Relaxed structures: amorphous Hf45Y31Ta24 oxide

A learned potential made each cell by melting and quenching, and DFT then relaxed it at 0 K.

A cell of the glass, with its volume free (Hf15O65Ta8Y10), relaxed in r2SCAN+rVV10:
98
Lattice="10.7724 0 0 0 10.7724 0 0 0 10.7724" pbc="T T T"
Y 6.41 9.994 0.172
Ta 4.298 2.025 0.252
O 1.781 3.036 0.323
O 6.154 2.912 0.483
O 8.746 2.06 0.639
O 9.487 5.957 0.722
O 7.382 8.108 0.901
Hf 9.471 3.894 0.994
Ta 1.295 10.386 1.028
O 2.85 0.952 1.221
Hf 2.995 7.808 1.314
O 4.792 8.941 1.324
O 1.692 6.288 1.509
O 10.414 9.597 1.511
O 5.283 0.936 1.714
O 6.053 5.482 1.746
O 7.677 0.008 1.82
Y 9.267 7.735 1.94
Hf 7.081 1.914 2.046
Ta 1.892 2.602 2.186
O 3.725 3.261 2.155
O 0.311 3.804 2.165
Hf 5.993 7.463 2.157
O 8.061 3.78 2.374
O 2.353 9.397 2.425
O 0.745 1.06 2.595
O 3.986 7 2.889
Y 9.476 0.166 3.037
Y 4.27 10.382 3.249
O 7.654 6.855 3.259
O 5.965 2.857 3.625
Y 0.91 5.589 3.588
Hf 7.187 4.912 3.74
O 8.051 1.495 3.943
O 1.946 3.595 3.934
O 0.142 7.664 3.86
O 5.835 8.48 3.923
O 3.258 1.462 4.038
O 8.81 9.122 4.04
O 9.508 5.075 4.074
Hf 4.083 3.428 4.287
O 5.254 5.261 4.624
Hf 4.175 7.167 4.883
O 5.65 0.302 5.033
O 2.564 6.039 5.136
Hf 7.447 8.003 5.148
O 10.625 0.035 5.2
O 3.72 9.146 5.213
Y 1.499 1.745 5.261
Ta 6.768 1.79 5.301
Ta 10.518 8.785 5.334
O 7.6 3.66 5.421
O 7.711 6.023 5.598
O 10.142 2.693 5.81
Ta 9.385 4.521 5.879
O 5.258 2.888 6.015
O 2.931 3.338 6.195
O 0.304 5.259 6.244
O 5.555 7.522 6.421
O 9.168 8.001 6.376
O 1.211 8.412 6.372
O 7.066 9.518 6.55
Hf 4.946 9.747 6.667
O 7.885 1.395 6.864
Y 6.24 4.99 6.93
Ta 9.854 1.092 7.076
Hf 2.158 5.336 7.055
O 4.14 0.795 7.163
O 1.047 1.37 7.404
O 4.106 5.72 7.481
O 8.633 4.793 7.663
O 10.001 10.072 7.676
Ta 3.974 2.545 7.76
O 3.571 8.844 8.024
Hf 8.159 9.091 8.254
O 5.642 3.251 8.423
O 2.223 3.8 8.435
Y 1.357 8.76 8.474
O 1.63 6.54 8.623
O 9.731 2.062 8.671
Hf 4.758 7.312 8.681
O 6.166 8.746 8.911
O 6.33 6.003 8.995
O 9.277 7.634 9.103
Hf 0.969 2.34 9.3
O 3.147 1.745 9.369
Y 7.523 2.052 9.417
Hf 9.226 5.673 9.399
O 7.972 10.64 9.433
O 5.463 0.974 9.915
O 10.699 4.266 9.863
O 0.781 0.556 10.238
O 7.923 4.335 10.221
Y 2.168 5.159 10.395
O 4.1 3.977 10.461
O 4.024 6.735 10.513
Hf 5.906 4.843 10.64
O 1.912 8.921 10.678

A cell of the glass, with its volume free (Hf15O65Ta8Y10), relaxed in r2SCAN+rVV10:
98
Lattice="10.7683 0 0 0 10.7683 0 0 0 10.7683" pbc="T T T"
O 9.081 10.261 0.239
O 10.304 3.076 0.311
O 9.388 6.682 0.332
O 6.219 8.771 0.325
O 5.623 3.196 0.498
Y 7.1 4.762 0.503
O 3.171 3.704 0.617
O 5.078 0.537 0.692
Y 1.645 2.115 0.695
Ta 0.238 10.159 0.907
Hf 10.589 4.957 1.049
Hf 7.093 10.525 0.978
O 2.081 10.632 1.211
O 8.074 1.651 1.312
O 3.442 6.443 1.289
Ta 5.129 7.454 1.381
O 7.07 6.858 1.853
O 3.789 8.814 1.871
O 10.649 0.968 2.046
O 8.793 4.422 1.953
O 0.142 8.644 2.087
Ta 4.335 3.478 2.174
Hf 9.054 7.568 2.194
O 0.823 3.673 2.336
O 5.694 4.869 2.339
Hf 3.942 10.766 2.317
O 3.161 1.892 2.45
Hf 9.437 2.496 2.524
Y 2.026 7.401 2.646
O 8.304 9.456 2.643
O 10.646 6.178 2.753
O 6.007 10.459 2.833
O 5.587 2.409 3.288
O 5.002 7.216 3.33
O 3.259 4.409 3.466
Hf 6.506 5.925 3.818
O 8.316 1.455 4.012
O 8.319 6.793 3.95
Ta 7.426 10.295 4.226
Hf 1.598 3.603 4.279
O 3.493 10.234 4.276
O 10.121 3.346 4.353
O 7.533 4.208 4.37
Hf 9.659 5.358 4.607
O 1.292 1.685 4.712
O 2.427 7.703 4.822
Ta 6.607 2.55 4.895
O 6.749 8.687 4.962
Y 4.536 8.347 5.137
O 10.329 7.367 5.165
O 6.276 0.653 5.406
O 0.831 5.16 5.38
Hf 2.178 0.193 5.613
O 5.576 6.134 5.703
O 5.231 3.44 5.812
O 0.48 9.932 5.754
O 8.645 10.245 5.769
Y 9.911 1.543 5.87
Y 8.482 7.915 6.285
Hf 1.028 7.961 6.251
O 2.501 3.614 6.409
O 8.729 5.631 6.363
O 7.767 2.557 6.607
O 3.668 0.921 6.793
O 10.259 3.345 7.09
Ta 5.192 4.864 7.149
O 4.739 8.831 7.246
O 1.217 1.315 7.347
Hf 0.907 4.698 7.441
O 2.173 9.513 7.43
Y 7.28 0.113 7.555
Ta 2.816 2.315 7.829
Hf 8.534 4.142 7.787
O 10.2 8.276 7.775
O 1.381 6.636 7.894
O 7.443 8.72 8.021
O 6.723 5.276 8.121
O 4.078 6.012 8.07
O 9.253 0.889 8.192
O 4.616 3.232 8.405
Ta 3.762 9.953 8.449
Y 0.193 10.312 8.36
O 5.359 0.201 8.52
O 10.018 5.308 8.719
O 1.89 3.722 8.941
Y 5.821 7.697 8.933
Hf 10.698 7.116 9.426
O 3.205 1.139 9.457
O 8.077 3.391 9.607
O 3.894 8.656 9.726
O 7.147 0.863 9.881
Hf 5.28 1.769 9.908
Y 3.213 5.451 10.101
O 0.585 8.925 10.132
O 0.321 0.817 10.159
Hf 9.088 1.625 10.178
O 5.458 6.215 10.571
O 1.156 6.036 10.71

A cell of the glass, with its volume free (Hf15O65Ta8Y10), relaxed in r2SCAN+rVV10:
98
Lattice="10.7857 0 0 0 10.7857 0 0 0 10.7857" pbc="T T T"
O 6.79 4.603 0.017
O 7.224 0.737 0.053
O 2.424 7.555 0.093
O 4.607 0.736 0.406
O 2.718 3.44 0.379
Hf 9.4 5.399 0.355
O 5.241 7.99 0.374
Hf 5.974 9.871 0.416
Y 6.046 2.547 0.586
Hf 2.45 5.479 0.564
Y 0.681 2.438 0.67
O 0.558 4.786 1.007
Ta 5.829 6.192 0.963
O 7.872 6.662 1.031
O 0.224 8.853 1.092
O 9.77 0.669 1.285
O 1.86 0.881 1.865
O 3.941 6.046 1.925
Ta 3.723 0.814 2.13
O 7.331 9.725 2.056
O 4.796 9.964 2.337
O 6.338 4.949 2.371
O 9.254 5.003 2.406
O 7.181 2.148 2.498
O 4.538 2.444 2.478
O 1.29 6.489 2.565
O 6.136 7.374 2.619
Hf 8.328 0.622 2.715
O 0.386 2.926 2.854
Ta 0.448 8.329 2.87
Hf 7.859 6.374 3.144
Ta 0.257 4.751 3.175
O 9.752 7.352 3.574
Hf 3.183 6.564 3.693
Hf 6.074 9.073 3.682
O 2.179 4.633 3.803
O 10.566 9.806 3.844
Y 0.801 1.044 3.922
Y 6.066 3.481 3.903
O 2.098 8.44 3.875
O 3.262 0.466 4.045
O 9.416 1.419 4.197
O 4.53 7.917 4.584
O 7.432 10.502 4.556
O 7.491 5.109 4.692
O 4.545 5.236 4.672
O 7.372 7.774 4.699
O 10.288 4.814 4.887
O 1.993 2.274 5.428
O 4.609 2.618 5.485
Hf 3.046 4.09 5.495
Y 9.251 8.574 5.555
O 7.264 2.786 5.716
O 2.267 6.436 5.83
Ta 3.385 0.99 5.912
Hf 8.462 1.028 5.929
Y 5.947 6.469 5.952
O 4.757 10.291 6.034
Y 2.92 8.562 6.076
Hf 8.752 4.361 6.185
O 9.788 10.454 6.483
O 1.994 10.568 6.461
O 9.684 2.449 6.694
O 7.745 5.898 7.137
O 2.232 4.294 7.223
O 10.116 7.356 7.163
O 4.788 8.033 7.221
O 6.776 0.677 7.326
Hf 5.847 2.565 7.31
O 5.371 4.656 7.282
O 7.544 8.727 7.25
Ta 5.941 9.688 7.509
Hf 1.082 6.012 7.596
O 3.932 1.666 7.665
O 10.311 4.718 7.652
Y 0.459 0.234 8.066
O 7.729 3.461 8.107
O 1.905 7.917 8.239
Hf 9.795 3.049 8.702
Hf 8.644 7.525 8.719
Ta 6.63 4.973 8.888
O 9.382 1.054 9.011
Y 3.045 3.354 9.031
O 6.364 6.848 9.047
O 0.927 2.337 9.105
O 10.075 9.269 9.134
O 5.448 3.127 9.238
O 5.17 9.746 9.181
Y 4.135 7.535 9.327
O 1.995 5.442 9.359
O 8.502 5.582 9.359
O 1.587 10.211 9.786
O 10.374 6.942 10.038
Ta 0.976 8.475 10.026
O 7.688 9.025 10.062
O 4.477 5.56 10.324
Hf 8.957 10.554 10.421
O 9.516 3.42 10.647

A cell of the glass, with its volume free (Hf15O65Ta8Y10), relaxed in r2SCAN+rVV10:
98
Lattice="10.7471 0 0 0 10.7471 0 0 0 10.7471" pbc="T T T"
O 1.456 3.531 0.157
Ta 0.487 7.062 0.174
Hf 3.169 4.748 0.272
O 8.356 10.696 0.273
O 7.102 6.753 0.437
O 6.145 1.155 0.464
O 9.199 2.831 0.577
O 5.132 8.792 0.886
O 10.549 9.492 0.937
O 4.179 6.356 1.002
O 1.838 8.107 1.148
Hf 7.215 2.665 1.293
Ta 10.695 3.839 1.324
Y 8.304 8.409 1.286
Hf 9.859 0.698 1.36
Hf 4.826 0.05 1.598
O 1.256 5.457 1.674
O 3.271 1.371 2.003
O 10.27 7.215 2.043
O 3.716 4.064 2.118
Hf 3.612 7.889 2.117
O 0.398 2.213 2.389
O 8.421 1.693 2.634
O 6.625 4.1 2.579
Hf 0.509 8.896 2.757
O 3.449 9.801 2.831
O 9.857 4.57 2.891
O 5.804 1.71 2.97
O 6.441 9.928 3.031
O 9.529 10.093 3.065
O 7.627 7.316 3.16
Ta 4.884 3.459 3.362
O 2.082 7.485 3.588
Hf 0.55 6.056 3.652
O 4.88 7.652 3.689
Hf 2.648 0.842 3.893
Hf 7.491 0.726 4.133
Y 7.644 5.276 4.187
O 1.231 10.163 4.228
Ta 6.569 8.398 4.283
Y 10.356 3.061 4.623
O 1.712 4.702 4.625
O 10.407 7.846 4.556
O 3.746 2.614 4.697
O 5.139 4.823 4.67
O 9.935 5.408 5.136
O 3.867 0.016 5.174
O 8.245 3.515 5.177
Y 3.363 8.589 5.223
O 7.734 9.7 5.238
O 9.215 1.174 5.263
O 1.42 1.8 5.414
Y 9.996 9.893 5.48
O 6.642 1.51 5.803
O 7.691 7.003 5.765
Hf 3.31 4.762 5.9
O 5.542 8.509 5.953
O 3.503 6.663 6.412
Ta 9.685 6.813 6.417
Y 4.644 1.478 6.582
Hf 8.148 2.439 6.889
O 0.733 7.185 6.852
O 10.284 2.811 7.106
Ta 1.074 1.456 7.246
O 9.126 8.553 7.226
O 2.58 8.866 7.25
O 4.396 3.635 7.252
Hf 6.997 8.415 7.396
O 0.146 10.625 7.45
O 2.046 5.075 7.514
O 2.854 0.665 7.765
O 9.504 5.643 7.875
O 7.19 3.88 7.969
Ta 2.266 7.039 8.023
O 5.553 9.994 8.082
O 8.358 0.964 8.321
O 6.545 6.868 8.517
O 5.651 1.744 8.604
O 1.627 2.56 8.635
Y 0.442 4.3 8.736
Hf 3.69 9.793 8.68
Ta 5.437 3.633 8.951
O 3.762 7.837 9.18
O 7.575 9.168 9.242
O 0.999 8.166 9.316
Y 9.94 9.706 9.321
Hf 6.915 0.299 9.455
O 4.598 5.34 9.526
Y 8.11 5.609 9.632
O 1.821 5.951 9.827
O 4.002 3.055 10.234
Hf 5.389 7.146 10.29
O 9.478 7.585 10.28
O 0.274 0.81 10.413
O 6.754 3.875 10.461
O 3.752 10.632 10.505
Y 2.317 1.538 10.588
O 10.146 5.178 10.617

A cell of the glass, with its volume free (Hf15O68Ta8Y12), relaxed in r2SCAN+rVV10:
103
Lattice="10.9679 0 0 0 10.9679 0 0 0 10.9679" pbc="T T T"
O 3.868 5.889 0.014
O 2.136 4.061 0.075
Hf 3.366 0.696 0.302
Ta 10.408 7.512 0.393
O 7.723 3.939 0.622
Y 6.908 1.84 0.698
O 4.626 2.52 0.663
O 1.566 1.453 0.892
O 1.351 7.138 0.892
O 5.464 8.129 0.992
O 9.24 6.045 1.088
O 3.072 9.631 1.096
Ta 5.46 6.282 1.194
Ta 9.353 4.005 1.557
O 10.688 0.035 1.707
Hf 2.47 5.158 1.781
O 7.211 0.085 1.885
O 0.315 4.326 2.104
O 3.583 7.008 2.215
O 10.095 8.376 2.153
Y 1.207 9.388 2.225
O 4.172 0.671 2.332
O 9.518 2.26 2.322
O 4.507 4.725 2.281
Y 5.519 9.865 2.398
O 6.774 6.012 2.469
Hf 0.754 2.011 2.624
Hf 4.463 2.626 2.769
O 2.451 3.195 2.808
O 6.546 2.904 2.956
Y 8.922 10.513 3.029
Y 8.563 7.048 3.104
O 8.996 4.718 3.328
O 1.675 6.031 3.484
O 7.47 8.886 3.522
O 1.255 0.344 3.66
Hf 0.021 5.096 4.15
Y 5.947 5.064 4.274
O 5.127 7.371 4.317
O 2.112 8.847 4.322
Y 8.329 2.73 4.429
Hf 3.196 7.035 4.388
O 10.919 2.946 4.459
O 10.11 6.822 4.622
O 4.609 2.368 4.741
O 5.407 10.124 4.742
O 8.372 0.651 4.803
O 3.886 5.118 5.022
O 7.504 6.586 5.134
O 10.438 9.884 5.267
Ta 1.274 10.288 5.328
Hf 6.526 8.445 5.355
Hf 4.608 0.693 5.684
O 7.01 3.871 5.73
O 2.669 0.581 5.841
O 1.333 4.824 5.769
O 9.707 4.619 5.911
Ta 0.408 3.143 6.379
Ta 9.095 6.43 6.404
O 0.26 1.243 6.517
O 3.026 6.885 6.559
O 8.126 8.656 6.659
Ta 3.117 4.827 6.777
Y 8.989 10.805 6.788
O 2.258 2.974 6.989
O 5.46 8.111 7.044
O 5.799 1.456 7.087
O 1.763 9.518 7.106
O 10.556 7.174 7.185
O 8.481 1.97 7.354
Hf 6.721 3.208 7.542
O 4.802 4.213 7.645
O 4.18 10.547 7.72
Hf 3.6 8.501 7.806
O 10.708 3.869 8.007
O 8.046 6.281 8.044
Y 2.002 0.852 8.093
O 2.46 5.062 8.583
Y 0.297 8.625 8.559
O 7.025 10.406 8.554
O 10.38 10.683 8.625
Y 6.906 8.183 8.784
Ta 5.512 0.487 8.899
O 8.038 3.947 8.898
Hf 9.449 2.453 9.065
O 2.252 7.926 9.249
O 3.66 1.668 9.352
O 6.239 2.223 9.439
O 0.503 2.084 9.476
O 4.7 8.363 9.495
Hf 0.824 4.484 9.65
O 10.812 6.255 9.845
Y 4.129 3.808 9.88
Hf 8.419 5.568 10.035
O 1.96 10.743 9.964
O 8.805 7.754 10.171
O 6.513 6.049 10.518
Hf 0.036 0.354 10.648
O 9.053 1.281 10.595
O 9.994 3.991 10.596
O 5.285 10.952 10.728
O 0.051 9.213 10.794
Hf 3.299 7.928 10.966

A cell of the glass, with its volume free (Hf15O65Ta8Y10), relaxed in r2SCAN+rVV10:
98
Lattice="10.8064 0 0 0 10.8064 0 0 0 10.8064" pbc="T T T"
O 2.315 3.387 0.116
Y 9.205 5.804 0.068
O 1.487 5.928 0.188
O 8.386 0.507 0.453
Hf 8.576 9.228 0.455
O 0.575 0.738 0.643
O 5.226 3.297 0.628
O 3.419 0.92 0.695
O 2.312 9.145 0.718
Hf 6.886 1.726 0.801
O 5.019 6.217 1.057
O 10.011 7.771 1.181
O 7.224 8.375 1.58
O 10.557 2.924 1.767
Y 1.678 4.38 2.027
O 8.44 5.603 2.062
O 7.738 2.856 2.192
O 5.792 1.056 2.372
O 9.393 10.023 2.408
Hf 10.795 0.987 2.514
Hf 3.743 1.132 2.615
O 3.266 3.069 2.734
Y 6.527 6.69 2.751
Ta 10.608 8.332 2.864
O 1.233 7.171 3.093
O 3.202 5.467 3.161
Y 9.326 4.048 3.293
O 5.614 4.387 3.397
O 0.821 9.872 3.381
O 1.783 1.211 3.456
Hf 6.546 2.581 3.754
O 0.643 4.169 3.945
O 9.441 1.35 3.979
O 3.791 10.41 4.026
O 4.73 7.405 4.143
Ta 3.967 3.998 4.328
O 9.368 8.173 4.306
Hf 8.298 10.255 4.28
O 4.66 2.043 4.49
Hf 2.786 6.99 4.484
O 6.492 9.4 4.727
O 7.904 3.494 4.861
Ta 1.987 10.612 4.878
O 7.056 0.997 4.957
O 7.264 6.578 5.008
Hf 5.25 0.18 5.545
O 2.873 5.212 5.474
O 1.994 8.822 5.498
O 9.559 5.118 5.595
O 0.775 6.61 5.719
Hf 0.874 4.534 5.838
O 2.467 3.016 5.904
O 5.315 4.232 5.875
Hf 5.691 7.796 5.885
O 0.728 0.684 6.021
O 9.108 10.417 6.005
Hf 9.447 7.066 6.118
Y 9.261 1.87 6.184
O 3.175 0.553 6.312
Hf 7.321 4.954 6.267
O 3.612 7.198 6.551
O 4.979 9.431 6.814
O 0.198 3.014 7.012
O 7.59 8.323 7.106
Ta 1.892 1.726 7.305
O 7.76 3.307 7.346
Hf 1.72 7.73 7.296
O 5.838 1.007 7.389
Y 4.017 5.035 7.434
O 5.95 6.277 7.401
O 10.546 8.21 7.391
O 8.422 6.081 7.645
O 1.674 5.715 8.003
Y 9.117 9.766 8.11
O 8.557 1.129 8.338
Ta 6.877 2.18 8.526
O 2.632 3.239 8.494
O 0.663 1.082 8.71
Ta 7.074 7.418 8.786
Y 5.027 10.067 8.848
O 3.12 0.675 8.902
O 5.342 3.535 8.859
O 2.383 8.69 8.928
O 7.25 9.436 9.437
O 5.256 7.873 9.455
Ta 1.539 4.611 9.626
O 3.767 5.431 9.672
O 10.544 4.161 9.837
O 8.726 7.598 9.797
O 10.345 9.758 9.948
O 5.714 1.134 9.97
Hf 3.81 2.222 10.046
O 7.058 5.682 9.995
Y 9.931 1.876 10.149
Hf 1.485 10.301 10.146
O 7.782 2.893 10.153
Ta 5.403 4.939 10.548
Y 3.302 7.475 10.746
